Relaxed structures from a DFT study of amorphous RhSi; melt-quenched

They can include metastable forms, forms that only their symmetry keeps from distorting, and reference structures, such as a clean host or a free molecule. Many lattices were held, and may come from another functional. Learned potentials proposed many of the starting structures, and made any amorphous part.

A cell of the glass (70 Rh and 70 Si atoms), relaxed in PBEsol with its volume free:
140
Lattice="12.4886 0 0 0 12.4886 0 0 0 12.4886" pbc="T T T"
Si 4.373 2.098 0.043
Si 4.651 10.826 0.134
Rh 7.255 8.056 0.302
Rh 1.852 6.577 0.536
Si 12.025 5.665 0.604
Rh 3.632 4.285 0.671
Rh 9.001 1.019 0.772
Rh 2.265 1.131 0.803
Si 11.121 12.401 0.972
Rh 8.822 3.89 1.17
Rh 0.897 3.843 1.333
Rh 9.557 9.252 1.33
Si 4.273 6.45 1.359
Rh 3.691 8.749 1.446
Si 8.363 11.268 1.398
Rh 9.939 6.475 1.506
Rh 4.869 0.257 1.691
Rh 6.203 10.272 1.709
Si 11.109 3.404 1.834
Rh 6.484 5.657 1.771
Si 7.037 0.85 2.018
Rh 5.979 2.934 2.011
Si 1.3 8.458 1.986
Si 1.489 11.619 1.965
Rh 11.939 10.351 2.24
Si 3.506 2.569 2.386
Si 5.974 8.034 2.437
Si 0.598 1.694 2.474
Si 11.325 7.997 2.633
Si 1.849 5.481 2.768
Rh 10.774 1.282 2.882
Si 3.925 11.009 2.967
Si 8.301 2.606 3.166
Si 8.556 5.482 3.186
Si 8.773 7.985 3.317
Rh 2.601 0.582 3.418
Rh 4.1 5.161 3.434
Rh 1.911 9.969 3.648
Si 10.151 11.491 3.609
Rh 8.159 10.194 3.671
Si 6.241 11.599 3.829
Rh 10.128 3.917 3.881
Rh 0.726 7.261 3.933
Si 6.364 4.279 4.011
Rh 1.488 3.244 4.122
Si 3.233 7.377 4.114
Rh 8.286 0.491 4.157
Rh 6.836 6.661 4.243
Rh 4.723 9.184 4.237
Si 12.392 5.019 4.338
Rh 4.653 2.531 4.461
Rh 10.398 6.536 4.571
Rh 10.66 9.296 4.568
Si 12.343 10.98 4.609
Si 11.704 2.423 4.773
Rh 4.414 12.091 5.275
Si 3.256 4.191 5.417
Rh 10.991 0.296 5.46
Si 6.242 1.066 5.537
Rh 7.595 2.934 5.531
Si 2.6 1.475 5.607
Si 5.052 6.04 5.629
Rh 1.588 11.86 5.79
Si 8.738 9.745 5.928
Si 2.743 9.828 5.958
Si 8.427 6.761 6.122
Si 1.468 7.353 6.109
Rh 6.572 8.421 6.282
Rh 7.101 11.426 6.252
Rh 0.282 9.372 6.444
Rh 1.207 4.856 6.529
Si 11.255 5.17 6.474
Si 8.954 0.575 6.581
Rh 0.49 1.957 6.618
Rh 3.82 7.693 6.615
Si 10.752 7.983 6.559
Rh 10.158 2.901 6.684
Rh 4.294 1.898 7.158
Si 8.465 4.61 7.153
Si 6.092 3.477 7.291
Rh 4.048 4.796 7.449
Rh 4.512 10.174 7.409
Rh 10.252 10.905 7.417
Si 12.401 12.121 7.454
Si 5.189 12.285 7.676
Si 2.202 2.919 7.939
Rh 7.047 1.258 7.952
Rh 12.401 6.941 8.045
Rh 8.73 8.518 7.975
Si 2.425 6.555 8.086
Si 6.582 7.154 8.246
Si 6.694 9.876 8.155
Rh 1.983 10.939 8.369
Si 11.639 2.565 8.521
Rh 10.646 4.785 8.701
Si 0.576 9.151 8.825
Rh 6.375 4.942 9.07
Si 10.129 7.075 9.089
Si 10.151 0.016 9.153
Si 3.35 1.033 9.158
Rh 0.905 1.124 9.25
Si 3.512 9.165 9.213
Rh 8.046 11.395 9.286
Rh 1.961 4.729 9.387
Rh 4.418 6.946 9.39
Rh 9.399 2.312 9.461
Si 9.935 9.774 9.653
Si 8.592 4.61 9.756
Rh 11.971 11.067 9.768
Si 6.988 2.734 9.871
Si 6.147 0.276 10.059
Si 4.254 4.519 10.208
Si 12.397 5.824 10.183
Rh 1.767 7.499 10.249
Rh 5.487 10.444 10.172
Rh 8.065 6.907 10.322
Si 1.9 11.892 10.506
Si 6.085 8.193 10.648
Rh 11.614 8.199 10.581
Rh 12.227 3.456 10.797
Rh 2.818 2.631 10.893
Si 8.488 0.727 10.957
Rh 4.068 0.162 11.223
Rh 11.06 0.882 11.233
Rh 10.321 5.525 11.375
Rh 2.92 9.943 11.36
Si 0.744 1.474 11.665
Si 10.019 2.995 11.731
Si 1.741 4.598 11.705
Rh 5.526 5.987 11.702
Si 3.673 7.639 11.7
Rh 9.36 11.1 11.656
Si 7.169 10.193 11.833
Si 9.593 7.88 11.925
Rh 6.572 1.638 12.025
Si 1.004 8.826 12.141
Si 11.279 9.872 12.275
Si 6.393 3.923 12.416
Si 8.043 5.817 12.438
Rh 0.559 11.423 12.352

A cell of the glass (70 Rh and 70 Si atoms), relaxed in PBEsol with its volume free:
140
Lattice="12.4642 0 0 0 12.4642 0 0 0 12.4642" pbc="T T T"
Rh 8.482 0.364 0.009
Rh 4.187 9.496 0.126
Rh 1.363 9.773 0.129
Rh 2.467 1.013 0.212
Rh 2.536 7.111 0.252
Si 12.266 7.797 0.256
Rh 8.729 8.002 0.339
Rh 9.867 3.188 0.545
Si 12.165 11.333 0.48
Si 9.162 5.587 0.621
Si 9.202 10.361 0.566
Rh 6.859 10.576 0.742
Rh 6.963 2.777 1.089
Si 12.247 2.783 1.139
Rh 4.239 4.98 1.07
Si 11.665 5.437 1.098
Si 4.222 2.406 1.341
Rh 6.948 5.888 1.391
Rh 1.366 4.543 1.474
Si 10.292 0.966 1.581
Si 6.882 8.362 1.631
Rh 11.094 9.391 1.598
Rh 4.494 12.035 1.585
Si 2.037 11.555 1.699
Si 6.896 0.403 1.83
Si 2.522 8.814 2.04
Rh 0.212 0.626 2.075
Si 1.909 2.276 2.243
Rh 4.698 7.604 2.256
Rh 0.587 7.129 2.411
Si 4.997 9.89 2.417
Rh 8.929 11.693 2.62
Si 8.598 3.141 2.66
Si 5.741 4.191 2.739
Si 2.758 6.035 2.657
Si 9.136 7.786 2.71
Rh 9.523 5.297 2.97
Si 11.336 11.289 3.05
Rh 5.47 1.703 3.231
Rh 11.09 2.7 3.215
Rh 3.342 3.66 3.471
Si 11.966 5.235 3.59
Si 0.154 9.076 3.615
Rh 2.976 10.624 3.631
Si 7.232 6.023 3.836
Rh 6.267 11.305 3.752
Si 9.358 1.179 4.001
Rh 7.005 8.477 3.975
Si 4.249 0.026 4.221
Rh 1.989 0.866 4.246
Rh 10.877 7.505 4.267
Rh 2.726 7.841 4.286
Si 12.079 0.98 4.593
Si 7.29 2.282 4.596
Si 4.975 7.209 4.613
Si 8.268 10.468 4.663
Rh 0.472 11.053 4.898
Si 10.073 3.769 5.002
Rh 5.311 4.863 5.011
Si 3.029 5.531 5.104
Rh 10.252 11.838 5.244
Si 4.444 2.565 5.258
Si 1.949 2.904 5.284
Rh 7.888 4.394 5.431
Si 8.841 7.895 5.586
Rh -0.001 4.1 5.732
Si 10.902 9.525 5.68
Si 2.442 9.789 5.801
Si 12.118 6.361 5.928
Rh 0.465 8.504 6.024
Rh 4.793 9.072 6.158
Si 6.203 11.106 6.198
Rh 5.991 1.075 6.322
Rh 8.898 1.822 6.316
Rh 6.697 6.866 6.313
Rh 3.638 11.815 6.433
Rh 10.065 5.501 6.59
Rh 0.569 1.609 6.839
Si 6.062 3.503 6.893
Si 11.994 11.971 6.919
Si 10.97 2.689 7.022
Rh 1.799 6.149 6.986
Rh 9.001 10.074 7.003
Rh 3.387 2.072 7.29
Si 3.847 7.251 7.438
Si 6.869 9 7.55
Rh 4.173 4.84 7.637
Si 9.333 12.351 7.58
Si 1.843 3.846 7.676
Si 7.879 5.187 7.675
Rh 1.303 10.583 7.785
Rh 8.794 7.443 7.977
Rh 11.746 7.034 8.165
Si 3.834 10.314 8.226
Si 2.044 0.304 8.255
Si 7.434 1.851 8.303
Si 1.374 8.212 8.272
Si 4.911 0.299 8.384
Rh 7.165 11.786 8.353
Rh 9.347 3.447 8.496
Si 5.859 6.274 8.63
Si 10.461 8.953 8.661
Rh 12.342 3.355 8.881
Rh 11.099 11.205 8.962
Si 10.011 5.645 9.099
Rh 5.024 8.459 9.147
Si 11.882 1.023 9.198
Rh 6.422 4.006 9.25
Si 3.916 3.389 9.459
Rh 2.216 5.216 9.675
Rh 7.798 9.363 9.72
Rh 9.467 0.966 9.812
Si 12.374 5.552 9.881
Rh 3.385 1.153 10.035
Rh 2.615 9.541 10.055
Si 0.225 9.855 10.131
Rh 4.939 11.13 10.297
Rh 6.428 1.097 10.355
Si 3.185 7.278 10.411
Si 8.952 7.414 10.442
Rh 1.02 12.06 10.404
Si 10.424 3.087 10.579
Rh 0.739 7.613 10.559
Si 1.262 2.046 10.77
Rh 6.641 6.861 10.82
Si 7.357 11.427 10.824
Rh 8.602 4.728 10.955
Rh 10.515 9.295 11.082
Si 10.186 11.652 11.153
Si 7.991 2.506 11.337
Si 6.122 9.154 11.315
Rh 10.815 6.341 11.512
Rh 4.731 3.019 11.63
Rh 0.006 3.86 11.579
Si 2.989 11.351 11.647
Si 6.301 4.686 11.793
Rh 11.561 1.014 11.927
Si 2.589 4.516 11.879
Si 4.839 0.614 11.999
Si 4.936 6.959 12.425

A cell of the glass (70 Rh and 70 Si atoms), relaxed in PBEsol with its volume free:
140
Lattice="12.4832 0 0 0 12.4832 0 0 0 12.4832" pbc="T T T"
Si 6.129 2.967 0.013
Rh 1.42 9.974 0.027
Rh 9.991 8.5 0.054
Rh 4.691 0.928 0.295
Rh 11.897 1.689 0.33
Rh 3.722 3.53 0.3
Si 11.82 4.065 0.265
Si 9.466 1.006 0.411
Si 11.499 10.248 0.404
Si 0.495 12.19 0.793
Rh 8.39 3.196 0.971
Rh 3.25 6.233 1.204
Si 5.754 9.6 1.229
Rh 2.191 1.313 1.301
Si 1.406 7.99 1.315
Rh 0.518 5.829 1.45
Si 6.586 0.271 1.543
Si 2.876 11.495 1.461
Rh 6.047 4.836 1.602
Si 10.945 7.011 1.627
Si 8.311 8.879 1.822
Si 5.345 7.272 1.914
Rh 3.289 9.136 1.884
Rh 10.797 12.071 1.911
Si 8.443 5.465 1.954
Rh 10.718 4.49 2.306
Si 4.361 1.872 2.447
Si 10.357 2.139 2.396
Rh 4.958 11.364 2.434
Si 3.569 4.372 2.602
Rh 10.738 9.331 2.699
Rh 0.877 10.665 2.656
Rh 8.343 0.974 2.793
Si 8.884 10.984 2.917
Si 7.428 3.305 3.174
Rh 12.426 2.44 3.343
Rh 7.331 7.182 3.288
Si 1.341 0.506 3.357
Si 1.09 4.639 3.439
Rh 1.892 7.085 3.596
Rh 4.596 6.157 3.772
Rh 5.145 8.874 3.783
Rh 2.59 2.631 3.91
Rh 11.63 6.586 3.908
Si 0.241 8.727 3.906
Si 9.496 7.731 4.005
Rh 5.839 0.796 4.126
Rh 5.233 3.485 4.076
Si 2.855 9.699 4.094
Si 11.644 11.114 4.238
Rh 9.025 5.248 4.419
Rh 10.361 0.648 4.513
Si 11.208 4.088 4.574
Si 6.618 5.321 4.699
Si 3.561 0.508 4.79
Si 5.382 10.979 4.802
Rh 7.744 11.446 4.965
Si 7.153 9.04 5.076
Si 8.097 1.342 5.153
Rh 1.727 11.488 5.16
Si 3.431 7.375 5.439
Si 0.103 1.415 5.458
Rh 10.949 8.886 5.623
Si 1.013 6.212 5.656
Rh 0.88 3.81 5.851
Rh 1.415 8.667 5.928
Si 3.407 3.601 5.981
Si 5.876 2.231 6.069
Si 10.717 6.394 6.108
Rh 5.714 7.323 6.07
Si 9.691 10.898 6.06
Rh 8.531 7.392 6.176
Rh 3.917 9.773 6.395
Rh 2.262 1.434 6.548
Rh 11.686 11.975 6.539
Si 10.169 1.618 6.66
Rh 10.415 4.014 6.726
Rh 5.596 4.513 6.716
Si 8.239 4.922 6.656
Rh 5.1 12.405 6.768
Rh 8.043 2.612 7.16
Rh 2.877 5.729 7.249
Si 7.335 11.39 7.35
Si 1.959 10.689 7.366
Rh 12.37 5.7 7.75
Si 12.137 8.057 7.714
Si 9.531 8.88 7.687
Si 4.307 7.83 7.849
Rh 12.215 2.02 7.859
Si 6.699 6.273 7.961
Si 1.675 3.406 8.08
Rh 4.339 2.426 8.165
Si 3.312 0.227 8.274
Si 6.519 1.252 8.298
Rh 0.025 10.233 8.45
Si 4.895 10.539 8.475
Rh 9.587 11.075 8.463
Rh 2.077 8.366 8.687
Si 11.554 12.397 8.874
Si 11.123 3.808 8.994
Si 4.858 4.644 9.007
Rh 8.794 4.617 9.033
Rh 8.289 7.463 9.069
Si 1.61 6.121 9.336
Si 10.518 6.311 9.278
Rh 7.109 10.094 9.331
Si 8.662 2.24 9.541
Rh 1.816 1.472 9.743
Rh 2.684 10.975 9.701
Si 7.821 12.314 9.677
Rh 10.663 8.653 9.793
Rh 3.884 6.691 9.908
Rh 5.189 0.085 9.973
Rh 6.375 3.017 10.06
Rh 2.679 4.039 10.091
Si 6.116 8.174 10.1
Si 11.988 1.725 10.357
Rh 6.448 5.831 10.427
Si 0.423 9.327 10.495
Rh 9.877 0.382 10.646
Rh 12.322 5.142 10.591
Si 4.155 2.17 10.686
Si 3.194 8.906 10.909
Si 9.338 10.372 10.943
Rh 0.136 11.83 10.971
Rh 10.249 3.164 11.13
Si 8.057 4.345 11.345
Si 8.347 7.114 11.363
Si 11.589 7.207 11.44
Si 2.572 0.045 11.545
Rh 1.473 7.321 11.504
Si 6.415 11.309 11.568
Rh 7.358 0.961 11.837
Si 1.564 2.556 11.853
Si 4.701 5.478 11.927
Si 1.874 5.017 12.127
Rh 5.02 7.9 12.132
Rh 7.433 9.303 12.075
Rh 4.174 10.722 12.097
Rh 9.82 5.65 12.47
